Relaxed point defects in HfRhSi (Pnma)

Each is one defect in a periodic cell, named by the atoms that it adds and removes. Nearby atoms may have rearranged, and its site needn't be the most stable one. Unless it was free, the lattice is the bulk crystal's, which may come from another functional.

Nb in place of one Hf atom (Hf15NbRh16Si16), relaxed in r2SCAN:
48
Lattice="-6.4908 0 7.4075 -6.4908 0 -7.4075 6.4908 -7.7982 0" pbc="T T T"
Si -1.742 -4.922 -6.534
Nb 0.12 -6.82 -6.085
Hf -3.104 -2.945 -5.071
Si -5.052 -0.944 -4.6
Rh -0.976 -4.878 -4.164
Rh -7.467 -0.965 -4.164
Rh 0.953 -6.821 -3.232
Rh -5.507 -2.909 -3.221
Si -1.474 -6.821 -2.816
Si -7.948 -2.929 -2.831
Si -1.457 -2.914 -2.83
Hf -3.382 -4.874 -2.324
Hf -9.872 -0.969 -2.324
Hf -3.375 -0.98 -2.343
Hf -0.129 -4.868 -1.364
Hf -6.619 -0.976 -1.364
Hf -6.613 -4.897 -1.349
Si 1.777 -6.821 -0.882
Si -4.705 -2.918 -0.866
Si -4.727 -6.82 -0.798
Rh -2.259 -6.821 -0.469
Rh 4.181 -6.82 -0.542
Rh -8.748 -2.943 -0.472
Rh -2.257 -2.9 -0.472
Rh 2.281 -4.876 0.489
Rh -4.189 -4.848 0.491
Rh -10.68 -0.996 0.492
Rh -4.209 -0.966 0.489
Si -1.771 -4.86 0.875
Si -8.261 -0.982 0.875
Si -1.742 -0.921 0.874
Hf 0.143 -6.82 1.376
Hf -6.353 -2.93 1.371
Hf 0.138 -2.913 1.372
Hf -3.134 -6.82 2.31
Hf 3.402 -6.821 2.339
Hf -3.104 -2.898 2.336
Si -5.052 -4.898 2.807
Si 1.475 -4.872 2.84
Si -5.016 -0.971 2.84
Rh -0.959 -4.87 3.213
Rh -7.45 -0.972 3.213
Rh 0.988 -6.821 4.21
Rh -5.507 -2.934 4.187
Si -1.457 -6.82 4.547
Hf -3.375 -4.863 5.063
Hf -6.613 -0.945 6.059
Si -4.704 -2.925 6.541

Nb in place of one Rh atom (Hf16NbRh15Si16), relaxed in r2SCAN:
48
Lattice="-6.4908 0 7.4075 -6.4908 0 -7.4075 6.4908 -7.7982 0" pbc="T T T"
Si -1.749 -4.861 -6.521
Hf 0.168 -6.822 -6.155
Hf -3.098 -2.962 -5.088
Si -5.027 -1.023 -4.691
Rh -0.963 -4.878 -4.177
Rh -7.452 -0.965 -4.177
Nb 1.01 -6.817 -3.239
Rh -5.505 -2.893 -3.211
Si -1.534 -6.821 -2.775
Si -7.944 -2.92 -2.832
Si -1.454 -2.923 -2.832
Hf -3.372 -4.843 -2.343
Hf -9.862 -1 -2.343
Hf -3.392 -0.949 -2.31
Hf -6.61 -4.863 -1.366
Hf -0.147 -4.886 -1.309
Hf -6.637 -0.956 -1.311
Si -4.695 -6.821 -0.916
Si -4.711 -2.9 -0.865
Si 1.821 -6.821 -0.816
Rh -8.749 -2.931 -0.49
Rh -2.259 -2.912 -0.491
Rh -2.311 -6.82 -0.439
Rh 4.289 -6.82 -0.44
Rh -4.208 -4.848 0.442
Rh -10.699 -0.994 0.444
Rh 2.294 -4.865 0.521
Rh -4.198 -0.979 0.521
Si -1.787 -4.874 0.885
Si -8.277 -0.968 0.883
Si -1.749 -0.983 0.885
Hf 0.132 -6.821 1.383
Hf 0.125 -2.974 1.357
Hf -6.365 -2.867 1.357
Hf -3.154 -6.821 2.335
Hf -3.097 -2.878 2.321
Hf 3.396 -6.822 2.354
Si -5.027 -4.818 2.713
Si 1.467 -4.87 2.865
Si -5.022 -0.974 2.866
Rh -0.98 -4.862 3.231
Rh -7.471 -0.982 3.23
Rh 0.961 -6.821 4.183
Rh -5.506 -2.952 4.197
Si -1.466 -6.821 4.572
Hf -3.391 -4.893 5.097
Hf -6.61 -0.981 6.041
Si -4.71 -2.942 6.544

Nb in place of one Si atom (Hf16NbRh16Si15), relaxed in r2SCAN:
48
Lattice="-6.4908 0 7.4075 -6.4908 0 -7.4075 6.4908 -7.7982 0" pbc="T T T"
Si -1.735 -4.853 -6.526
Hf 0.142 -6.82 -6.089
Hf -3.104 -2.923 -5.058
Si -5.038 -0.985 -4.596
Rh -0.974 -4.887 -4.178
Rh -7.465 -0.956 -4.178
Rh 0.977 -6.82 -3.249
Rh -5.506 -2.934 -3.227
Si -7.94 -2.908 -2.858
Si -1.449 -2.935 -2.858
Si -1.426 -6.82 -2.775
Hf -3.346 -1.109 -2.405
Hf -3.379 -4.863 -2.337
Hf -9.868 -0.98 -2.336
Hf -6.613 -4.861 -1.351
Hf -0.189 -4.778 -1.324
Hf -6.678 -1.065 -1.325
Si -4.709 -6.82 -0.877
Nb 1.829 -6.82 -0.917
Si -4.729 -2.938 -0.856
Rh -2.29 -6.82 -0.471
Rh 4.297 -6.821 -0.496
Rh -8.772 -2.923 -0.482
Rh -2.28 -2.921 -0.482
Rh -4.207 -4.867 0.483
Rh 2.302 -4.847 0.494
Rh -10.698 -0.977 0.483
Rh -4.188 -0.995 0.493
Si -1.8 -4.873 0.896
Si -8.291 -0.97 0.895
Si -1.735 -0.99 0.881
Hf 0.056 -6.822 1.414
Hf -6.364 -2.896 1.363
Hf 0.128 -2.946 1.363
Hf -3.105 -2.92 2.349
Hf -3.161 -6.821 2.375
Hf 3.42 -6.821 2.354
Si -5.038 -4.858 2.81
Si 1.487 -4.888 2.844
Si -5.003 -0.955 2.845
Rh -0.959 -4.88 3.222
Rh -7.451 -0.963 3.223
Rh 0.977 -6.82 4.197
Rh -5.506 -2.909 4.18
Si -1.455 -6.82 4.571
Hf -3.347 -4.735 5.002
Hf -6.612 -0.982 6.056
Si -4.729 -2.905 6.551
